Relaxed structures: amorphous Fe64Co18B10Ta8

A learned potential made each cell by melting and quenching, and DFT then relaxed it at 0 K.

A cell of the glass, with its volume free (10 B, 18 Co, 64 Fe and 8 Ta atoms), relaxed in r2SCAN:
100
Lattice="10.4992 0 0 0 10.4992 0 0 0 10.4992" pbc="T T T"
B 2.624 3.742 0.432
Co 0.692 4.21 0.497
Co 1.664 10.146 0.487
Fe 3.582 1.784 0.738
Fe 8.674 4.522 0.717
Fe 10.384 6.469 0.84
Fe 5.743 0.587 0.87
Ta 4.238 6.701 1.026
Fe 8.357 7.753 1.004
Fe 8.175 2.017 1.126
Co 6.019 2.955 1.221
Co 4.038 9.516 1.229
B 10.048 2.88 1.328
Fe 7.931 10.105 1.268
Fe 1.853 7.97 1.519
Fe 10.336 0.848 1.567
Co 3.999 4.021 1.884
Fe 6.272 5.239 1.894
Fe 2.015 5.414 2.028
Fe 10.189 9.139 2.131
Co 6.158 7.756 2.246
B 6.709 1.475 2.535
Ta 1.661 2.609 2.451
Fe 2.428 0.061 2.638
Fe 8.42 6.087 2.722
Fe 10.213 4.49 2.792
Fe 4.481 1.628 3.092
B 9.817 2.377 3.085
Fe 7.907 3.446 3.211
Fe 3.789 8.394 3.16
Fe 0.061 6.989 3.322
Fe 8.503 0.692 3.373
B 2.265 6.998 3.396
Fe 7.977 8.609 3.429
Fe 5.968 10.072 3.372
Fe 4.184 6.051 3.467
Fe 5.598 3.872 3.732
Fe 0.277 0.694 4.032
Fe 1.52 8.871 3.973
Fe 3.235 3.703 4.103
Co 1.593 5.314 4.308
Fe 6.805 6.123 4.461
Fe 6.66 1.662 4.588
B 8.789 7.112 4.666
Fe 2.47 1.323 4.789
Fe 0.728 3.127 4.826
Co 9.844 9.162 4.824
Fe 5.32 8.017 4.854
Fe 9.425 5.044 5.132
Fe 3.746 9.897 5.062
Fe 8.96 2.564 5.368
Fe 4.666 2.369 5.525
Co 2.697 7.301 5.468
Fe 8.404 0.279 5.728
Fe 6.922 4.042 5.751
Ta 4.438 5.366 5.819
Co 0.074 7.149 5.754
Fe 7.523 8.513 5.782
Fe 5.88 10.301 6.082
Fe 1.579 9.454 6.252
Fe 0.555 1.064 6.444
Fe 2.558 3.284 6.413
B 6.084 6.936 6.433
Fe 1.383 5.297 6.534
Fe 8.146 6.434 6.682
Fe 0.086 3.37 7.249
B 9.977 5.681 7.202
Ta 3.413 0.944 7.325
Ta 6.723 1.987 7.274
Ta 4.119 8.398 7.331
Co 9.658 9.295 7.433
B 7.613 10.133 7.58
Fe 4.606 3.509 7.724
Fe 8.444 4.205 7.749
Co 9.108 1.376 7.793
Fe 6.168 5.338 7.844
Fe 3.159 5.696 7.999
Ta 1.129 7.487 7.996
Fe 6.765 8.069 8.003
B 0.671 1.683 8.427
Co 1.465 10.161 8.529
Fe 5.738 10.219 8.531
Fe 2.25 3.53 8.846
Fe 9.14 6.9 8.915
Fe 0.187 5.08 9.017
Co 4.791 6.802 9.158
Fe 5.063 1.956 9.391
Fe 8.227 9.15 9.461
Fe 7.493 0.97 9.576
Fe 7.003 3.493 9.629
Co 3.69 10.459 9.623
Co 9.577 2.792 9.69
Co 9.944 0.302 9.788
Fe 2.887 8.294 9.75
Fe 4.536 4.348 10.005
Ta 6.969 6.202 10.134
Co 0.146 8.51 10.095
Fe 2.22 5.938 10.162
Fe 1.285 1.924 10.365
Fe 5.82 8.725 10.414

A cell of the glass, with its volume free (10 B, 18 Co, 64 Fe and 8 Ta atoms), relaxed in r2SCAN:
100
Lattice="10.5079 0 0 0 10.5079 0 0 0 10.5079" pbc="T T T"
Co 4.459 2.909 0.336
Fe 8.852 4.899 0.362
Fe 6.333 0.799 0.515
Fe 1.1 1.355 0.526
Fe 9.202 2.049 0.458
Ta 7.452 7.306 0.606
Fe 5.506 8.971 0.719
Ta 3.701 0.468 0.794
Co 7.079 3.035 0.927
Fe 1.983 7.073 0.953
Fe 8.163 9.869 0.989
Fe 0.43 3.7 1.102
Fe 4.676 6.668 1.062
Fe 1.464 9.467 1.057
Co 2.523 4.795 1.371
Fe 9.882 8.243 1.395
B 10.1 0.296 1.505
Fe 6.866 5.158 1.778
Fe 2.636 2.52 2.11
Fe 4.75 4.447 2.118
Fe 0.16 6.042 2.211
Fe 5.486 2.117 2.447
Fe 3.634 8.725 2.445
Co 9.057 3.845 2.513
Co 5.882 10.132 2.649
Ta 8.053 1.26 2.698
Fe 0.162 1.965 2.918
Fe 8.335 6.369 2.892
Fe 1.82 0.214 3.062
Fe 2.88 6.247 3.142
Co 1.431 8.127 3.173
Fe 7.748 8.805 3.155
Fe 1.151 4.249 3.395
Ta 5.692 7.011 3.396
Fe 10 9.951 3.363
B 3.184 4.079 3.481
Co 4.121 0.687 3.666
Ta 6.927 4.144 4.029
B 4.447 5.133 4.064
Fe 9.766 7.645 4.071
Co 4.678 3.06 4.534
Co 6.54 1.148 4.644
Fe 2.41 2.199 4.568
Fe 8.948 2.571 4.732
Fe 9.451 5.188 4.662
Fe 3.069 9.567 4.867
Fe 5.789 9.26 5.02
Fe 1.093 6.358 5.07
Fe 7.58 6.972 5.205
Fe 3.567 7.253 5.207
Fe 0.785 8.97 5.316
Fe 0.345 0.945 5.431
Fe 0.548 3.616 5.48
Fe 2.812 4.749 5.511
Fe 8.524 9.414 5.489
Fe 5.481 5.273 5.738
B 5.547 7.332 5.989
Ta 4.424 1.002 6.251
Co 8.703 0.974 6.44
Fe 6.779 2.741 6.455
Co 7.961 4.862 6.531
Co 9.605 7.302 6.557
Fe 4.271 3.447 6.914
Co 6.578 0.162 7.041
Fe 1.897 2.455 6.963
Fe 2.194 10.413 6.95
Co 9.475 3.024 7.107
B 6.548 6.374 7.111
Fe 4.32 8.822 7.055
Fe 1.786 7.737 7.224
Fe 7.071 8.342 7.207
Fe 10.47 5.207 7.304
Fe 3.928 6.326 7.538
Fe 10.407 9.518 7.497
B 8.356 9.921 7.767
Fe 2.226 4.618 7.948
Co 5.896 4.745 8.021
Fe 0.355 1.302 8.327
B 10.226 6.873 8.528
Fe 8.108 6.133 8.638
Fe 3.263 1.68 8.687
Fe 8.307 1.291 8.801
Ta 5.843 2.112 8.85
B 4.129 3.745 8.944
Fe 8.002 3.699 8.9
B 2.13 6.545 8.924
Fe 4.69 10.306 8.893
Fe 5.859 7.231 9.075
Fe 8.868 8.366 9.086
Fe 1.961 10.194 9.246
Co 10.382 3.399 9.255
Fe 6.91 9.686 9.308
Co 0.791 8.109 9.629
Ta 3.479 8.258 9.726
Co 0.729 5.534 9.949
Fe 3.62 5.493 9.886
Fe 2.208 3.251 10.019
Fe 9.997 10.234 9.972
Fe 6.023 4.863 10.2
B 9.664 6.794 10.266

A cell of the glass, with its volume free (10 B, 18 Co, 64 Fe and 8 Ta atoms), relaxed in r2SCAN:
100
Lattice="10.5021 0 0 0 10.5021 0 0 0 10.5021" pbc="T T T"
Fe 9.59 5.355 0.001
Co 3.734 7.384 0.009
Fe 7.886 7.768 0.006
Co 3.213 3.397 0.108
Ta 1.061 10.057 0.222
Fe 7.225 3.458 0.548
Fe 3.517 9.758 0.534
Fe 5.541 8.681 0.616
Ta 5.384 1.28 0.748
Fe 0.859 3.678 0.687
B 7.749 5.502 0.864
Fe 5.777 6.1 0.879
Fe 7.317 10.019 1.25
Fe 2.313 1.601 1.5
Fe 5.029 3.886 1.53
Fe 10.382 1.318 1.644
Co 8.159 1.529 1.569
Fe 1.6 7.853 1.561
Fe 9.535 8.96 1.592
Fe 3.309 5.696 1.747
Fe 9.006 6.612 1.998
Fe 9.18 3.89 2.136
Fe 0.765 5.516 2.4
Fe 6.822 7.78 2.474
Fe 4.193 7.852 2.491
B 0.626 2.975 2.614
Fe 7.072 5.046 2.789
Co 2.818 10.052 2.76
Fe 5.365 10.106 2.796
Fe 4.224 1.847 2.926
Co 2.511 3.775 2.86
B 5.216 6.001 2.994
Fe 0.514 10.025 3.244
Ta 6.796 2.399 3.346
Ta 8.393 10.056 3.62
Fe 10.166 7.676 3.707
Fe 4.636 4.109 3.846
B 9.505 5.594 3.794
Fe 9.563 1.926 3.858
Co 2.023 8.005 3.875
Fe 1.715 1.728 4.02
B 3.703 0.449 4.334
B 5.48 7.266 4.26
Fe 0.196 3.966 4.364
Fe 7.932 6.924 4.395
Fe 3.639 6.234 4.533
Co 8.246 4.168 4.646
Fe 4.116 8.907 4.799
Fe 6.497 8.931 4.821
Co 5.617 0.599 4.977
Fe 6.132 5.445 5.091
Fe 1.267 6.154 5.107
Fe 1.962 10.188 5.25
Fe 3.996 2.293 5.34
Co 2.503 4.086 5.252
Fe 7.707 1.025 5.734
Fe 10.177 0.378 5.758
Co 0.338 8.483 5.769
B 4.438 4.477 5.899
Fe 9.576 6.395 6.021
Fe 6.229 3.096 6.112
Fe 9.3 2.76 6.246
Fe 8.509 8.945 6.161
Fe 4.753 7.248 6.488
Fe 3.837 0.189 6.633
Fe 1.675 2.041 6.613
Fe 2.494 8.053 6.605
Fe 0.603 4.315 6.681
Fe 7.171 7.069 6.745
Fe 7.997 4.768 6.941
Fe 2.962 5.526 7.145
Fe 6.155 9.457 7.055
Co 3.928 3.196 7.534
Co 5.635 5.005 7.542
Co 5.745 1.248 7.672
Fe 0.785 6.494 7.797
Fe 1.719 10.409 7.829
Fe 8.198 0.369 7.945
Co 10.243 1.487 7.931
Ta 10.182 9.073 8.127
Fe 7.692 2.767 8.228
B 7.771 8.741 8.334
Fe 8.836 6.864 8.445
B 3.418 7.05 8.444
Co 9.831 4.264 8.542
Fe 4.071 9.154 8.534
Fe 1.886 3.724 8.561
Ta 5.863 7.357 8.881
Ta 3.438 1.222 9.156
Co 1.95 8.34 9.235
Fe 5.528 3.149 9.327
Fe 7.274 5.195 9.299
Co 6.48 10.009 9.435
Fe 4.278 5.225 9.542
Fe 1.057 1.819 9.728
B 7.366 1.394 9.969
Fe 9.257 2.549 10.126
Ta 1.719 5.86 10.072
Fe 9.024 10.31 10.12
Co 10.343 7.612 10.277

A cell of the glass, with its volume free (10 B, 18 Co, 64 Fe and 8 Ta atoms), relaxed in r2SCAN:
100
Lattice="10.5207 0 0 0 10.5207 0 0 0 10.5207" pbc="T T T"
Fe 0.617 9.158 0.002
Co 9.591 2.43 0.16
Fe 3.954 2.6 0.196
B 5.806 3.637 0.537
Co 6.946 2.074 0.622
Fe 4.176 6.975 0.711
Co 1.751 0.671 0.826
Fe 4.301 0.295 1.008
Fe 8.868 5.999 1.023
Fe 8.995 8.303 0.987
Fe 6.48 5.437 1.103
Fe 0.984 6.902 1.053
Co 1.552 3.619 1.333
Fe 6.934 10.202 1.407
Fe 8.41 3.664 1.68
Fe 4.114 4.312 1.741
Fe 2.742 9.097 1.813
Ta 9.268 0.539 1.922
Fe 6.469 7.619 1.855
B 7.357 1.853 2.526
Fe 2.949 2.13 2.499
Fe 0.24 9.066 2.495
Co 2.486 5.885 2.626
Fe 0.326 2.228 2.659
Fe 10.37 4.563 2.727
Fe 6.36 3.669 2.848
Fe 5.277 1.521 2.876
Co 4.013 7.573 2.995
Fe 5.33 9.47 3.01
B 3.632 0.223 3.089
Fe 7.851 5.798 3.127
Fe 10.12 6.851 3.137
Co 5.263 5.782 3.152
Fe 1.578 0.25 3.396
Ta 8.253 8.614 3.431
Fe 1.905 3.941 3.811
Fe 7.296 0.368 3.856
Fe 1.726 7.889 3.899
Fe 4.295 3.825 4.177
Ta 8.639 2.748 4.254
B 9.286 5.052 4.421
Co 9.638 0.221 4.563
Fe 6.04 7.542 4.618
Fe 3.471 9.321 4.63
Co 0.806 5.88 4.91
Fe 0.681 2.08 4.954
Fe 6.046 2.332 5.046
Fe 3.543 6.092 5.119
Ta 3.408 1.518 5.262
Ta 6.851 4.978 5.31
Co 10.328 8.48 5.348
Co 5.476 10.348 5.394
Fe 8.83 6.744 5.463
Co 7.687 9.105 5.748
Fe 1.334 10.166 5.685
Fe 2.335 3.844 6.112
Fe 10.109 4.084 6.139
Fe 7.559 0.914 6.187
Fe 2.205 7.866 6.345
B 9.389 2.058 6.436
B 5.164 6.26 6.488
Fe 4.852 3.803 6.562
B 1.907 5.821 6.595
Fe 4.766 8.44 6.596
Fe 7.534 3.217 7.009
Fe 6.925 7.167 6.966
Co 0.183 6.709 7.139
Fe 9.515 10.504 7.064
Co 5.342 1.24 7.32
Fe 3.076 10.047 7.319
Ta 1.205 1.729 7.405
Fe 8.952 8.173 7.589
Fe 3.559 5.59 7.656
Fe 8.793 5.459 7.947
Fe 6.657 9.409 7.935
Fe 6.237 5.174 7.971
Co 0.735 9.224 8.015
Fe 1.035 4.62 8.112
Fe 3.325 3.166 8.276
Fe 9.7 3.087 8.402
Fe 7.918 1.497 8.579
B 4.661 9.677 8.608
Fe 4.675 7.392 8.697
Fe 1.989 7.273 8.872
Fe 5.804 2.888 8.952
Co 3.591 0.972 9.115
B 1.739 0.163 9.239
Fe 10.22 0.625 9.442
Fe 10.043 7.119 9.504
Fe 8.528 9.485 9.515
Ta 7.226 7.072 9.636
Fe 6.003 0.504 9.666
Fe 1.426 2.529 9.795
Co 7.734 4.158 9.772
Fe 4.958 5.034 9.844
Co 3.026 9.167 9.917
Ta 2.525 5.084 10.161
Fe 10.377 4.694 10.269
B 8.209 0.722 10.418
Fe 5.539 8.853 10.466
